Relaxed structures from a DFT study of a free-standing (111) film of 5 cation layers cut from monoclinic (P21/c) HfO2; with 2 × (O replaced by NH) on each face per 49 Å² cell

They can include metastable forms, forms that only their symmetry keeps from distorting, and reference structures, such as a clean host or a free molecule. Many lattices were held, and may come from another functional. Learned potentials proposed many of the starting structures, and made any amorphous part.

A film (4 H, 20 Hf, 4 N and 36 O atoms), relaxed in r2SCAN+rVV10:
64
Lattice="7.2621 0 0 -3.1046 6.6914 0 0 0 29.6" pbc="T T F"
H -0.324 6.201 6.982
H -1.859 5.752 7.261
N -0.992 6.007 7.725
O 1.775 5.372 8.298
O -0.257 0.986 8.391
O 3.556 2.002 8.579
Hf 5.196 0.599 9.101
Hf 1.637 1.137 9.107
Hf -0.051 4.711 9.324
Hf 3.147 4.036 9.35
N 1.275 3.131 9.661
O 5.258 4.164 9.685
O 0.113 6.586 10.132
O 2.998 5.848 10.401
O 5.535 1.621 10.824
O 1.103 0.895 11.087
O 3.312 3.31 11.283
O -0.119 4.388 11.491
Hf 5.283 3.39 11.795
Hf 1.376 2.898 11.886
Hf 6.505 0.204 12.084
Hf -0.465 6.439 12.187
O -2.355 5.449 12.517
O 1.501 6.55 12.717
O -0.445 2.198 12.902
O 2.36 1.494 13.172
O 1.875 3.967 13.59
O 4.676 3.219 13.848
O -0.4 5.559 14.123
O 3.476 6.636 14.287
Hf -2.302 5.165 14.736
Hf 1.575 5.671 14.658
Hf 6.205 2.032 14.944
Hf 2.819 2.538 14.866
O 4.304 1.067 15.314
O 0.918 2.144 15.478
O 3.103 4.484 15.753
O -1.358 3.736 16.011
O -1.842 6.209 16.429
O 0.962 5.505 16.699
O 6.279 1.153 16.884
O 2.872 2.254 17.084
Hf 0.982 1.264 17.414
Hf 4.379 0.807 17.517
Hf -0.859 4.805 17.715
Hf 2.496 4.313 17.806
O 0.637 3.315 18.11
O 4.467 4.393 18.319
O 2.519 0.116 18.514
O 2.244 6.082 18.777
O 4.782 1.856 19.199
O 0.404 1.117 19.469
O 2.521 3.539 19.916
N -0.758 4.572 19.94
Hf 0.568 2.992 20.277
Hf 4.632 3.667 20.251
Hf 5.688 0.412 20.5
Hf -1.119 6.566 20.494
O 4.223 5.7 21.022
O 3.878 0.026 21.21
O 6.004 2.331 21.303
N 1.509 1.695 21.876
H 2.376 1.951 22.341
H 0.84 1.501 22.618

A film (4 H, 20 Hf, 4 N and 36 O atoms), relaxed in r2SCAN+rVV10:
64
Lattice="7.2621 0 0 -3.1046 6.6914 0 0 0 29.5" pbc="T T F"
H 1.692 5.337 7.024
H 3.591 2.134 7.21
O -1.182 6.01 7.948
N 1.797 5.353 8.039
O -0.295 1.234 8.214
N 3.495 2.031 8.227
Hf 5.224 0.663 8.923
Hf 1.612 1.033 8.862
Hf 3.209 4.065 9.202
Hf -0.106 4.837 9.156
O 1.291 3.198 9.583
O 5.245 4.095 9.615
O 0.18 6.635 10.042
O 3.015 5.883 10.205
O 5.511 1.616 10.699
O 1.097 0.928 10.905
O 3.285 3.3 11.12
O -0.121 4.391 11.337
Hf 5.281 3.391 11.649
Hf 1.368 2.904 11.756
Hf 6.501 0.213 11.926
Hf -0.466 6.451 12.042
O -2.36 5.459 12.364
O 1.505 6.538 12.575
O -0.447 2.199 12.76
O 2.35 1.498 13.031
O 1.865 3.961 13.453
O 4.665 3.224 13.711
O -0.404 5.564 13.98
O 3.474 6.639 14.142
Hf 1.572 5.674 14.515
Hf -2.305 5.171 14.589
Hf 2.817 2.539 14.73
Hf 6.2 2.033 14.802
O 4.299 1.067 15.171
O 0.913 2.144 15.338
O 3.097 4.487 15.612
O -1.362 3.739 15.868
O -1.849 6.21 16.287
O 0.957 5.508 16.558
O 6.273 1.155 16.742
O 2.868 2.256 16.942
Hf 0.976 1.265 17.273
Hf 4.374 0.808 17.377
Hf -0.864 4.807 17.572
Hf 2.49 4.315 17.666
O 0.632 3.316 17.968
O 4.461 4.394 18.177
O 2.513 0.118 18.373
O 2.239 6.084 18.637
O 4.774 1.856 19.06
O 0.398 1.118 19.327
O 2.516 3.541 19.776
N -0.764 4.573 19.798
Hf 0.563 2.993 20.135
Hf 4.627 3.669 20.11
Hf 5.682 0.413 20.36
Hf -1.125 6.567 20.353
O 4.218 5.702 20.883
O 3.873 0.026 21.071
O 5.999 2.332 21.16
N 1.503 1.697 21.735
H 2.369 1.953 22.2
H 0.833 1.502 22.476

A film (4 H, 20 Hf, 4 N and 36 O atoms), relaxed in r2SCAN+rVV10:
64
Lattice="7.2621 0 0 -3.1046 6.6914 0 0 0 29.3" pbc="T T F"
H -0.207 0.545 6.978
H -0.484 2.095 7.332
O -1.199 6.059 7.733
N -0.337 1.182 7.766
O 1.76 5.345 8.012
O 3.506 2.069 8.252
Hf 1.784 1.054 8.787
Hf 5.02 0.572 8.893
Hf -0.146 4.85 8.954
Hf 3.172 4.091 9.057
O 1.265 3.164 9.345
O 5.212 4.088 9.419
N 0.151 6.624 9.871
O 3.114 5.928 10.022
O 5.543 1.636 10.517
O 1.066 0.971 10.773
O 3.25 3.354 10.962
O -0.145 4.347 11.167
Hf 5.266 3.401 11.492
Hf 1.345 2.91 11.611
Hf 6.524 0.226 11.787
Hf -0.466 6.447 11.872
O -2.36 5.457 12.203
O 1.52 6.53 12.411
O -0.465 2.199 12.618
O 2.356 1.502 12.87
O 1.85 3.953 13.306
O 4.657 3.227 13.55
O -0.399 5.546 13.827
O 3.482 6.638 13.991
Hf -2.299 5.169 14.437
Hf 1.572 5.673 14.358
Hf 2.813 2.536 14.573
Hf 6.195 2.033 14.655
O 4.298 1.064 15.015
O 0.91 2.14 15.185
O 3.096 4.485 15.455
O -1.371 3.733 15.719
O -1.845 6.209 16.133
O 0.956 5.505 16.403
O 6.272 1.148 16.59
O 2.867 2.253 16.787
Hf 0.975 1.263 17.119
Hf 4.371 0.805 17.222
Hf -0.865 4.805 17.42
Hf 2.489 4.313 17.508
O 0.63 3.314 17.814
O 4.459 4.396 18.023
O 2.512 0.117 18.219
O 2.235 6.08 18.484
O 4.775 1.855 18.902
O 0.396 1.116 19.173
O 2.515 3.537 19.62
N -0.765 4.572 19.644
Hf 0.561 2.992 19.981
Hf 4.625 3.667 19.954
Hf 5.68 0.412 20.204
Hf -1.127 6.566 20.199
O 4.215 5.7 20.726
O 3.871 0.027 20.915
O 5.997 2.331 21.005
N 1.501 1.695 21.58
H 2.368 1.951 22.044
H 0.832 1.502 22.322
